Relaxed surfaces of MgIn2O4 (Imma)

Miller indices refer to the conventional cell with roughly a = 6.3 Å, b = 6.3 Å, c = 8.8 Å. A slab's termination, or an adsorbate's site, needn't be the most stable one. Unless it was free, the lattice is the bulk crystal's, which may come from another functional.

A (103) slab (32 In, 16 Mg and 64 O atoms), relaxed in r2SCAN:
112
Lattice="10.8318 0 0 -3.732 12.156 0 0 0 25.002" pbc="T T F"
Mg 4.121 9.583 7.557
O 4.391 0.927 7.791
O 3.24 4.736 7.782
O 3.402 7.89 7.776
O 2.567 10.57 7.783
O -2.745 10.825 7.848
O -0.86 4.694 7.894
O -0.108 1.66 8.024
O -1.916 7.699 7.952
In 1.172 5.173 8.284
In -0.791 11.559 8.303
In 9.117 2.825 8.525
In 8.245 5.825 8.489
Mg 1.754 8.849 8.535
In 7.383 8.917 8.503
In 6.41 11.952 8.54
Mg 3.345 2.686 8.572
In 6.139 0.231 8.684
In 4.318 6.298 8.651
O 5.514 9.999 8.829
O 7.345 3.935 8.903
O 6.341 6.925 8.939
O 8.139 0.853 8.997
O 0.9 7.063 9.167
O 0.026 9.834 9.172
O 2.417 0.979 9.501
O 1.646 3.588 9.498
Mg -0.908 8.003 9.761
Mg 0.757 1.909 10.051
O 4.401 2.998 10.339
O 9.808 2.828 10.543
O -1.896 6.261 10.459
O -2.752 8.985 10.489
O 2.562 9.11 10.457
O 10.635 0.077 10.57
O 3.563 6.053 10.635
O 5.357 0.004 10.667
In 6.363 3.618 10.75
In 4.511 9.705 10.834
Mg 7.182 7.193 11.117
Mg 8.904 1.075 11.156
In 2.714 4.128 11.235
In 1.806 7.19 11.15
In 0.826 10.236 11.171
In 3.593 1.129 11.251
In -0.878 4.71 11.377
In -2.812 10.78 11.538
O 0.013 8.305 11.644
O 6.283 5.408 11.802
O 5.457 8.173 11.82
O 7.197 2.068 11.856
O 1.845 2.234 11.86
O 1.032 5.333 11.897
O -0.869 11.34 11.938
O 4.331 11.466 11.876
Mg 6.277 0.282 12.537
Mg 4.513 6.356 12.465
O 9.758 1.305 13.105
O 8.945 4.404 13.142
O 3.592 4.57 13.146
O 2.727 7.328 13.126
O 7.927 7.454 13.064
O 4.507 1.23 13.2
O 1.601 10.621 13.182
O 7.044 10.489 13.358
In -0.962 8.014 13.464
In 0.836 1.928 13.625
In 8.075 2.51 13.767
In 7.196 5.509 13.75
Mg 1.885 5.563 13.846
In 6.232 8.558 13.831
Mg -0.125 11.601 13.885
In 5.252 11.604 13.852
In 2.546 9.089 14.168
In 4.427 3.02 14.252
O 5.433 6.634 14.335
O 7.227 0.585 14.367
O 0.155 6.561 14.432
O 1.854 0.377 14.543
O 0.982 3.81 14.459
O 4.496 9.684 14.545
O -1.022 9.809 14.513
O 6.389 3.64 14.663
Mg -0.799 4.728 14.951
Mg -2.866 10.791 15.241
O 9.144 3.05 15.504
O 8.373 5.659 15.501
O 7.032 8.96 15.83
O 6.157 11.731 15.835
O 2.65 5.785 16.005
O 3.445 2.703 16.099
O 0.717 11.87 16.063
O 1.544 8.795 16.173
In 4.651 6.407 16.318
In 6.471 0.34 16.351
Mg 7.445 3.952 16.43
In 2.545 0.813 16.513
In 1.673 3.813 16.477
In 0.648 6.842 16.462
In -0.326 9.877 16.499
Mg 5.304 9.945 16.467
In 9.617 1.465 16.718
In 7.848 7.235 16.699
O 0.066 4.978 16.978
O -1.858 11.095 17.049
O 0.818 1.944 17.108
O 7.549 1.902 17.22
O 6.399 5.711 17.211
O -1.029 7.969 17.154
O 4.49 8.224 17.219
O 3.655 10.904 17.226
Mg 2.937 9.211 17.445

A (100) slab (32 In, 16 Mg and 64 O atoms), relaxed in r2SCAN:
112
Lattice="6.358 0 0 0 17.6866 0 0 0 27.0031" pbc="T T F"
O 1.601 4.038 7.402
O 1.6 12.881 7.404
O 0.527 0.35 7.548
O 0.53 9.194 7.548
Mg 1.565 2.056 7.653
Mg 1.566 10.899 7.654
O 3.421 2.141 8.387
O 3.423 10.984 8.383
In 5.15 1.021 8.658
In 3.139 4.428 8.73
In 1.458 7.734 8.72
In 5.151 9.864 8.657
In 3.138 13.272 8.73
In 1.449 16.574 8.72
O 3.136 6.56 8.807
O 3.128 15.402 8.818
O 6.162 15.363 8.84
In 0.156 4.531 8.878
O 6.173 6.523 8.851
In 0.154 13.373 8.882
O 0.195 2.458 9.108
O 0.196 11.3 9.112
O 4.723 4.516 10.125
O 4.719 13.358 10.127
Mg 4.684 6.666 10.205
Mg 4.682 15.507 10.21
O 1.587 0.178 10.438
O 1.712 4.296 10.371
O 4.814 8.74 10.378
O 1.596 9.022 10.439
O 1.713 13.138 10.372
O 4.808 17.582 10.377
Mg 1.501 2.291 10.624
Mg 1.504 11.135 10.626
In 4.758 3.296 11.849
In 3.198 0.017 11.856
O 3.032 2.159 11.948
O 3.377 6.711 11.857
O 6.226 6.675 11.879
In 0.02 8.816 11.908
In 3.205 8.848 11.862
O 3.041 10.99 11.941
In 4.756 12.14 11.852
O 6.213 15.506 11.855
O 3.368 15.563 11.876
In 0.013 17.646 11.912
In 1.635 5.619 11.971
In 1.633 14.462 11.97
O 0.101 2.133 12.051
O 0.112 10.993 12.064
O 4.783 8.73 13.347
O 4.766 17.573 13.346
O 1.616 0.09 13.391
Mg 4.796 6.601 13.375
O 1.617 8.935 13.392
Mg 4.781 15.446 13.376
O 4.79 4.509 13.54
O 4.771 13.355 13.542
Mg 1.565 2.182 13.562
O 1.573 4.308 13.591
Mg 1.639 11.026 13.562
O 1.657 13.153 13.592
O 3.313 6.566 14.876
O 6.271 15.416 14.875
In 4.736 1.194 14.969
In 3.186 4.405 15.008
O 6.247 6.566 15
In 4.856 10.038 14.969
In 0.037 13.253 14.998
O 3.338 15.407 15.005
O 0.146 2.263 15.091
O 2.992 2.275 15.052
In 0.011 4.413 15.096
In 1.612 7.722 15.083
O 0.238 11.124 15.082
O 3.083 11.104 15.063
In 3.212 13.254 15.108
In 1.622 16.567 15.084
Mg 4.703 6.717 16.315
Mg 4.885 15.562 16.317
O 4.748 4.598 16.498
O 4.841 13.443 16.498
O 1.648 4.314 16.56
O 5 8.712 16.564
O 1.575 13.158 16.56
O 4.59 17.556 16.565
Mg 1.549 2.233 16.721
Mg 1.676 11.075 16.719
O 1.509 0.098 16.799
O 1.72 8.94 16.797
O 3.42 6.915 17.846
O 6.168 15.76 17.848
In 6.111 0.178 18.076
O 2.97 1.99 18.132
O 6.298 2.231 18.087
In 3.476 9.021 18.072
O 0.27 10.83 18.147
O 3.299 11.075 18.066
In 4.544 3.286 18.202
In 0.102 8.762 18.193
In 5.054 12.127 18.198
In 3.129 17.607 18.192
In 2.012 5.468 18.255
In 1.218 14.313 18.255
O 0.273 6.557 18.525
O 2.958 15.4 18.521
Mg 4.771 6.481 19.284
Mg 4.816 15.323 19.284
O 3.706 4.779 19.388
O 5.883 13.622 19.387
O 4.878 8.461 19.535
O 4.707 17.304 19.537

A (001) slab (36 In, 18 Mg and 72 O atoms), relaxed in r2SCAN with the first 45 atoms held:
126
Lattice="6.358 0 0 0 18.7265 0 0 0 27.6049" pbc="T T F"
In 4.769 3.121 11.592
In 4.769 9.363 11.592
In 4.769 15.605 11.592
O 0.154 0 12.582
O 3.025 0 12.582
Mg 1.59 1.561 12.646
Mg 1.59 4.682 12.646
O 0.154 6.242 12.582
O 3.025 6.242 12.582
Mg 1.59 7.803 12.646
Mg 1.59 10.924 12.646
O 0.154 12.484 12.582
O 3.025 12.484 12.582
Mg 1.59 14.045 12.646
Mg 1.59 17.166 12.646
O 0.154 3.121 12.709
O 3.025 3.121 12.709
O 0.154 9.363 12.709
O 3.025 9.363 12.709
O 0.154 15.605 12.709
O 3.025 15.605 12.709
In 4.769 0 13.7
In 4.769 6.242 13.7
In 4.769 12.484 13.7
O 1.59 1.65 14.751
O 1.59 4.592 14.751
O 1.59 7.892 14.751
O 1.59 10.834 14.751
O 1.59 14.134 14.751
O 1.59 17.077 14.751
In 0 3.121 14.856
In 3.179 3.121 14.856
In 0 9.363 14.856
In 3.179 9.363 14.856
In 0 15.605 14.856
In 3.179 15.605 14.856
O 4.769 1.65 14.962
O 4.769 4.592 14.962
O 4.769 7.892 14.962
O 4.769 10.834 14.962
O 4.769 14.134 14.962
O 4.769 17.077 14.962
In 1.59 0 16.013
In 1.59 6.242 16.013
In 1.59 12.484 16.013
O 3.183 3.195 7.984
O 6.354 3.195 7.984
O 3.183 9.289 7.984
O 6.354 9.289 7.984
O 0.021 6.242 8.223
O 3.158 6.242 8.223
O 3.409 15.605 8.178
O 6.128 15.605 8.178
O 3.316 0.248 8.254
O 6.221 0.248 8.254
In 1.59 1.491 8.274
Mg 4.769 1.651 8.334
Mg 4.769 4.558 8.265
Mg 4.769 7.926 8.265
Mg 4.769 10.833 8.334
In 1.59 10.994 8.274
O 3.316 12.236 8.254
O 6.221 12.236 8.254
Mg 4.769 14.141 8.282
Mg 4.769 17.07 8.282
In 1.59 4.555 8.354
In 1.59 7.929 8.354
In 1.59 15.605 9.091
O 4.769 4.771 10.266
O 4.769 7.713 10.266
O 4.769 13.942 10.328
O 4.769 17.269 10.328
O 1.59 1.41 10.422
O 4.769 1.494 10.358
O 1.59 4.821 10.443
O 1.59 7.663 10.443
O 4.769 10.991 10.358
O 1.59 11.074 10.422
In 0.003 12.518 10.443
In 3.176 12.518 10.443
In 0.003 18.693 10.443
In 3.176 18.693 10.443
In 3.201 6.242 10.501
In 6.336 6.242 10.501
O 1.59 13.994 10.509
O 1.59 17.217 10.509
O 3.313 3.112 17.017
O 6.224 3.112 17.017
O 3.313 9.372 17.017
O 6.224 9.372 17.017
Mg 4.769 14.027 17.028
Mg 4.769 17.184 17.028
Mg 4.769 1.602 17.115
Mg 4.769 4.678 17.104
O 3.338 6.242 17.067
O 6.199 6.242 17.067
Mg 4.769 7.806 17.104
Mg 4.769 10.882 17.115
O 3.342 12.523 17.088
O 6.195 12.523 17.088
O 3.344 15.605 17.052
O 6.193 15.605 17.052
O 3.342 18.688 17.088
O 6.195 18.688 17.088
In 1.59 3.174 18.207
In 1.59 9.31 18.207
In 1.59 15.605 18.171
In 0.037 0.078 19.199
In 3.142 0.078 19.199
O 4.769 1.33 19.195
O 4.769 4.886 19.193
In 0.008 6.242 19.214
In 3.171 6.242 19.214
O 4.769 7.598 19.193
O 4.769 11.154 19.195
In 0.037 12.406 19.199
In 3.142 12.406 19.199
O 4.769 13.891 19.31
O 4.769 17.319 19.31
O 1.59 1.454 19.387
O 1.59 4.854 19.399
O 1.59 7.63 19.399
O 1.59 11.031 19.387
O 1.59 13.894 19.416
O 1.59 17.317 19.416
In 4.769 15.605 20.364
